Relaxed structures from a DFT study of these cases:
- (cyclopentadienyl)tris(dimethylamido)hafnium adsorbed on a full inhibitor layer of 1,3-dimethylimidazol-2-ylidene (bound by IMe + H* → C5H9N2*; 0.8 per nm²) on amorphous HfO2 with 6.7 OH per nm²
- the reaction O-H* + HfCp(NMe2)3 → O-Hf(C5H5)(NMe2)2* + HNMe2 (HfCp(NMe2)3 = (cyclopentadienyl)tris(dimethylamido)hafnium) at a full inhibitor layer of 1,3-dimethylimidazol-2-ylidene (bound by IMe + H* → C5H9N2*; 0.8 per nm²) on amorphous HfO2 with 6.7 OH per nm²
- the reaction HfCp(NMe2)3 → HfCp(NMe2)3* (between the inhibitors; HfCp(NMe2)3 = (cyclopentadienyl)tris(dimethylamido)hafnium) at a full inhibitor layer of 1,3-dimethylimidazol-2-ylidene (bound by IMe + H* → C5H9N2*; 0.8 per nm²) on amorphous HfO2 with 6.7 OH per nm²

They can include metastable forms and reference structures, such as a clean host or a free molecule. Learned potentials proposed many of the starting structures, and made any amorphous part.

A slab (C16H45Hf29N5O63), relaxed in r2SCAN+rVV10 with the first 49 atoms held:
158
Lattice="11.0452 0 0 -0.3012 10.8186 0 0 0 32.5" pbc="T T F"
H 3.936 6.808 6
O 4.147 7.473 6.655
H 0.503 1.544 7.021
H 2.618 3.776 7.005
O 1.034 0.885 7.479
O 1.971 3.436 7.627
H 6.892 8.544 7.691
O 1.544 9.102 7.869
O 9.528 8.735 8.066
Hf 3.057 7.979 8.209
H 4.377 10.627 8.22
O 2.018 6.307 8.3
O 4.565 9.685 8.312
O 6.901 8.257 8.61
Hf -0.088 9.996 8.559
O 10.165 4.413 8.75
Hf 2.333 1.742 8.914
O 4.261 1.958 8.916
Hf 1.026 4.792 8.981
H 6.879 6.044 8.958
O 9.872 0.572 9.287
O 6.962 5.309 9.578
O 7.571 2.533 9.751
Hf 8.725 8.243 9.782
O 1.72 0.124 9.932
Hf 5.617 9.168 10.042
O 1.548 3.061 10.13
Hf 8.717 4.309 10.109
O 3.958 7.954 10.117
Hf 5.618 2.347 10.356
O 9.403 6.454 10.389
O 10.53 9.066 10.431
O 5.564 0.263 10.567
Hf 8.797 1.012 10.78
O 7.66 9.826 10.836
O 0.983 5.385 10.872
O 5.046 4.194 10.951
O 6.887 7.56 10.973
O 9.74 2.813 11.216
Hf 6.206 5.764 11.69
O 1.466 8.172 11.661
Hf 0.733 10.249 11.7
Hf -0.152 6.857 11.828
Hf 0.517 3.438 11.92
O 7.726 4.499 11.956
O 4.279 2.079 12.061
O 6.846 1.814 12.203
Hf 3.387 7.977 12.179
O 5.192 9.052 12.168
O 9.955 0.186 12.273
O 4.176 6.15 12.346
O 0.996 1.492 12.361
O 10.28 5.044 12.603
O 2.779 10.184 12.575
Hf 5.138 0.318 12.655
Hf 4.017 3.959 12.778
O 9.407 8.105 12.821
Hf 7.374 8.697 12.756
O 2.043 4.103 13.143
O 6.775 6.887 13.454
O 6.689 10.468 13.5
Hf 7.416 3.171 13.592
O 5.784 4.389 13.585
O 0.425 9.905 13.736
O 0.416 6.842 13.944
Hf 10.759 1.073 13.997
O -0.043 3.147 14.221
O 8.828 1.785 14.325
O 2.993 8.094 14.279
O 3.845 2.75 14.488
O 4.441 0.128 14.561
Hf 10.279 5.128 14.589
Hf 2.253 10.091 14.748
Hf 10.136 8.617 14.759
O 8.3 4.714 14.877
O 7.884 8.731 14.906
O 6.457 1.957 15.008
H 5.557 5.19 15.013
O 1.539 1.197 15.083
Hf 1.957 3.322 15.101
Hf 7.798 0.233 15.157
O 3.202 5.187 15.292
Hf 7.484 6.651 15.356
Hf 1.913 6.814 15.43
O 9.552 10.536 15.411
O 9.525 6.834 15.625
O 0.76 4.969 15.904
O 5.742 5.61 15.903
O 0.954 8.644 15.895
Hf 4.624 1.651 15.952
O 6.41 0.135 16.73
H 6.362 3.437 16.663
O 3.099 10.777 16.692
O 3.059 2.99 16.853
H 5.754 10.093 16.979
O 5.556 3.217 17.146
Hf 4.105 4.841 17.101
O 2.813 6.625 17.334
O 7.216 7.235 17.319
H 0.048 10.715 17.283
H 2.814 0.021 17.449
H 1.324 1.346 17.602
H 9.254 5.274 17.625
H 0.08 3.527 17.715
H 7.805 7.914 17.653
C 10.3 2.865 17.931
H 7.575 4.727 17.872
H 5.117 8.258 17.916
C 0.511 0.723 17.974
N 10.351 1.537 18.03
H 2.958 7.29 18.039
N 9.036 3.253 18.113
C 8.6 4.64 18.222
H 6.009 6.487 18.184
H 8.875 0.011 18.348
C 9.08 1.062 18.253
C 8.251 2.14 18.31
H 4.348 9.792 18.345
H 7.181 2.211 18.418
O 5.26 5.945 18.541
C 4.804 8.884 18.751
H 1.818 3.119 18.9
H 1.417 4.848 18.862
H 0.733 0.356 18.978
H 3.858 2.322 19.271
N 3.425 4.398 19.283
H 8.644 4.951 19.267
H 5.714 9.195 19.298
C 2.005 4.086 19.378
H 1.361 7.108 19.586
N 3.853 8.197 19.613
H 5.222 3.36 19.709
C 4.145 3.234 19.816
H 2.611 9.895 19.846
H 7.331 6.86 20.286
H 1.663 4.034 20.421
Hf 4.205 6.26 20.355
C 3.227 9.21 20.451
H 0.37 6.016 20.57
C 1.144 6.8 20.61
H 3.912 3.066 20.88
H 6.689 4.368 21.044
H 3.982 9.838 20.954
C 6.64 6.593 21.073
H 0.683 7.658 21.127
H 2.602 8.761 21.219
N 2.334 6.348 21.306
C 6.283 5.28 21.453
C 5.874 7.495 21.841
H 5.898 8.572 21.765
C 5.287 5.368 22.453
H 1.156 5.153 22.592
C 1.936 5.932 22.633
C 5.036 6.744 22.692
H 4.82 4.535 22.956
H 2.767 5.524 23.204
H 1.504 6.767 23.211
H 4.323 7.151 23.391

A slab (C16H45Hf29N5O63), relaxed in r2SCAN+rVV10 with the first 49 atoms held:
158
Lattice="11.0452 0 0 -0.3012 10.8186 0 0 0 32.5" pbc="T T F"
H 3.936 6.808 6
O 4.147 7.473 6.655
H 0.503 1.544 7.021
H 2.618 3.776 7.005
O 1.034 0.885 7.479
O 1.971 3.436 7.627
H 6.892 8.544 7.691
O 1.544 9.102 7.869
O 9.528 8.735 8.066
Hf 3.057 7.979 8.209
H 4.377 10.627 8.22
O 2.018 6.307 8.3
O 4.565 9.685 8.312
O 6.901 8.257 8.61
Hf -0.088 9.996 8.559
O 10.165 4.413 8.75
Hf 2.333 1.742 8.914
O 4.261 1.958 8.916
Hf 1.026 4.792 8.981
H 6.879 6.044 8.958
O 9.872 0.572 9.287
O 6.962 5.309 9.578
O 7.571 2.533 9.751
Hf 8.725 8.243 9.782
O 1.72 0.124 9.932
Hf 5.617 9.168 10.042
O 1.548 3.061 10.13
Hf 8.717 4.309 10.109
O 3.958 7.954 10.117
Hf 5.618 2.347 10.356
O 9.403 6.454 10.389
O 10.53 9.066 10.431
O 5.564 0.263 10.567
Hf 8.797 1.012 10.78
O 7.66 9.826 10.836
O 0.983 5.385 10.872
O 5.046 4.194 10.951
O 6.887 7.56 10.973
O 9.74 2.813 11.216
Hf 6.206 5.764 11.69
O 1.466 8.172 11.661
Hf 0.733 10.249 11.7
Hf -0.152 6.857 11.828
Hf 0.517 3.438 11.92
O 7.726 4.499 11.956
O 4.279 2.079 12.061
O 6.846 1.814 12.203
Hf 3.387 7.977 12.179
O 5.192 9.052 12.168
O 9.959 0.181 12.268
O 4.182 6.153 12.339
O 1.002 1.491 12.364
O 10.284 5.051 12.609
O 2.781 10.178 12.58
Hf 5.141 0.32 12.655
Hf 7.381 8.699 12.747
Hf 4.018 3.966 12.773
O 9.413 8.1 12.818
O 2.043 4.096 13.123
O 6.773 6.892 13.457
O 6.698 10.472 13.474
Hf 7.423 3.176 13.593
O 5.785 4.387 13.586
O 0.43 9.905 13.733
Hf 10.758 1.073 13.991
O 0.406 6.855 13.985
O -0.048 3.153 14.211
O 8.835 1.79 14.311
O 2.992 8.086 14.308
O 3.842 2.731 14.456
O 4.462 0.093 14.568
Hf 10.28 5.15 14.596
Hf 2.26 10.063 14.738
Hf 10.149 8.609 14.76
O 8.3 4.729 14.873
O 7.898 8.747 14.879
O 6.467 1.955 15.011
H 5.595 5.15 15.006
Hf 7.816 0.223 15.13
O 1.522 1.199 15.098
Hf 1.946 3.309 15.071
O 3.208 5.193 15.22
Hf 7.46 6.675 15.357
O 9.559 10.542 15.405
Hf 1.934 6.797 15.535
O 9.502 6.846 15.666
Hf 4.627 1.66 15.922
O 0.763 4.952 15.909
O 5.751 5.589 15.898
O 0.97 8.673 15.902
O 3.357 0.025 16.718
O 6.458 0.071 16.704
H 6.365 3.402 16.73
O 3.064 2.976 16.793
H 5.857 9.986 16.864
Hf 4.058 4.848 17.035
H 0.699 1.092 17.093
H 2.632 0.394 17.232
O 5.53 3.199 17.169
O 7.038 7.416 17.252
O 2.777 6.56 17.426
H 10.731 3.54 17.478
H 8.947 5.335 17.609
H 7.692 8.042 17.572
H 10.533 10.559 17.748
C 9.942 2.925 17.892
C 0.116 0.756 17.954
H 7.277 4.84 18.01
H 0.826 7.898 17.998
H 3.292 8.901 17.975
N 9.989 1.608 18.106
H -0.178 6.468 18.193
H 5.774 6.627 18.152
N 8.739 3.367 18.269
C 8.324 4.765 18.295
O 5.074 6.048 18.532
C 8.778 1.2 18.615
H 1.694 2.966 18.639
H 1.12 4.645 18.553
C 7.992 2.304 18.716
C 0.302 7.3 18.739
H 5.562 8.849 18.653
H 4.863 10.489 18.655
H 8.574 0.167 18.827
H 0.701 0.802 18.872
H 6.957 2.422 18.988
N 3.484 8.914 18.978
C 1.744 3.951 19.116
N 3.123 4.423 19.128
H 10.522 7.918 19.141
C 4.827 9.505 19.124
H 3.805 2.435 19.21
H 1.488 9.531 19.18
H 2.985 0.031 19.327
H 8.446 5.161 19.303
Hf 3.249 6.609 19.576
C 2.466 9.805 19.568
H 4.989 3.644 19.714
C 3.933 3.383 19.752
N 1.162 6.84 19.81
H 1.338 3.866 20.137
H 5.076 9.607 20.178
H 10.634 5.578 20.42
H 2.445 9.69 20.65
H 3.648 3.21 20.801
C 0.292 6.318 20.842
H 6.055 7.427 20.965
H 5.328 4.896 21.291
H 10.713 7.109 21.294
C 5.105 7.09 21.353
C 4.717 5.752 21.517
H 0.832 5.815 21.64
C 4.02 7.903 21.747
H 4.011 8.98 21.789
C 3.383 5.731 21.987
C 2.962 7.068 22.143
H 2.803 4.846 22.204
H 1.999 7.405 22.488

A slab (C14H38Hf29N4O63), relaxed in r2SCAN+rVV10 with the first 49 atoms held:
148
Lattice="11.0452 0 0 -0.3012 10.8186 0 0 0 32.5" pbc="T T F"
H 3.936 6.808 6
O 4.147 7.473 6.655
H 0.503 1.544 7.021
H 2.618 3.776 7.005
O 1.034 0.885 7.479
O 1.971 3.436 7.627
H 6.892 8.544 7.691
O 1.544 9.102 7.869
O 9.528 8.735 8.066
Hf 3.057 7.979 8.209
H 4.377 10.627 8.22
O 2.018 6.307 8.3
O 4.565 9.685 8.312
O 6.901 8.257 8.61
Hf -0.088 9.996 8.559
O 10.165 4.413 8.75
Hf 2.333 1.742 8.914
O 4.261 1.958 8.916
Hf 1.026 4.792 8.981
H 6.879 6.044 8.958
O 9.872 0.572 9.287
O 6.962 5.309 9.578
O 7.571 2.533 9.751
Hf 8.725 8.243 9.782
O 1.72 0.124 9.932
Hf 5.617 9.168 10.042
O 1.548 3.061 10.13
Hf 8.717 4.309 10.109
O 3.958 7.954 10.117
Hf 5.618 2.347 10.356
O 9.403 6.454 10.389
O 10.53 9.066 10.431
O 5.564 0.263 10.567
Hf 8.797 1.012 10.78
O 7.66 9.826 10.836
O 0.983 5.385 10.872
O 5.046 4.194 10.951
O 6.887 7.56 10.973
O 9.74 2.813 11.216
Hf 6.206 5.764 11.69
O 1.466 8.172 11.661
Hf 0.733 10.249 11.7
Hf -0.152 6.857 11.828
Hf 0.517 3.438 11.92
O 7.726 4.499 11.956
O 4.279 2.079 12.061
O 6.846 1.814 12.203
Hf 3.387 7.977 12.179
O 5.192 9.052 12.168
O 9.949 0.187 12.277
O 4.174 6.147 12.347
O 0.991 1.492 12.366
O 10.289 5.043 12.611
O 2.779 10.187 12.571
Hf 5.134 0.315 12.653
Hf 4.016 3.958 12.782
O 9.41 8.101 12.813
Hf 7.376 8.703 12.752
O 2.041 4.086 13.145
O 6.774 6.89 13.447
O 6.682 10.471 13.505
Hf 7.426 3.164 13.595
O 5.789 4.379 13.58
O 0.423 9.914 13.731
O 0.42 6.851 13.949
Hf 10.754 1.071 14.003
O -0.046 3.147 14.242
O 8.823 1.771 14.329
O 3.008 8.105 14.273
O 3.851 2.75 14.506
O 4.44 0.127 14.562
Hf 10.298 5.139 14.598
Hf 2.249 10.095 14.749
Hf 10.142 8.617 14.753
O 8.317 4.718 14.861
O 7.897 8.737 14.88
O 6.464 1.956 15.034
H 5.613 5.148 14.955
O 1.543 1.196 15.092
Hf 1.952 3.315 15.107
Hf 7.793 0.216 15.169
O 3.219 5.193 15.241
Hf 7.492 6.651 15.339
Hf 1.946 6.835 15.438
O 9.553 10.534 15.418
O 9.529 6.838 15.639
O 0.787 4.981 15.911
O 5.771 5.574 15.856
O 0.957 8.664 15.875
Hf 4.623 1.635 15.961
O 6.373 0.102 16.731
H 6.36 3.386 16.699
O 3.099 10.766 16.71
O 3.049 3.008 16.876
Hf 4.123 4.836 17.021
H 5.713 10.057 16.968
O 5.538 3.202 17.171
O 2.875 6.769 17.296
O 7.195 7.316 17.269
H 0.03 10.763 17.265
H 2.752 0.065 17.407
H 9.064 5.212 17.619
H 7.942 7.789 17.645
H 1.265 1.397 17.692
H -0.04 3.516 17.742
H 0.485 6.944 17.836
H 7.406 4.624 17.916
C 0.458 0.734 18.007
C 10.193 2.843 17.972
N 10.277 1.517 18.082
H 5.934 6.571 18.055
N 8.92 3.201 18.164
C 8.44 4.577 18.245
C 9.021 1.013 18.322
C 8.167 2.071 18.382
O 5.184 6.033 18.401
H 8.54 10.777 18.432
H 7.1 2.12 18.513
H 1.261 4.701 18.666
C 0.203 7.01 18.882
H 6.081 8.59 18.909
H 0.666 0.311 18.991
H 10.564 7.875 18.981
H 3.885 10.116 18.953
H 1.946 3.134 19.148
H 10.648 6.119 19.135
Hf 3.373 6.977 19.191
N 3.258 4.773 19.274
H 8.492 4.92 19.279
C 1.92 4.207 19.381
C 5.319 8.581 19.675
C 4.148 9.374 19.692
H 4.181 2.933 19.782
N 1.346 7.148 19.752
C 4.163 3.982 20.113
H 5.175 4.38 20.056
H 1.494 4.339 20.386
C 5.282 7.716 20.79
C 3.391 9.002 20.825
H 6.02 6.967 21.033
C 0.844 7.23 21.108
H 2.437 9.415 21.108
H 3.837 3.988 21.162
H 0.191 8.109 21.254
H 0.229 6.348 21.357
C 4.089 7.975 21.502
H 1.644 7.282 21.844
H 3.783 7.487 22.416
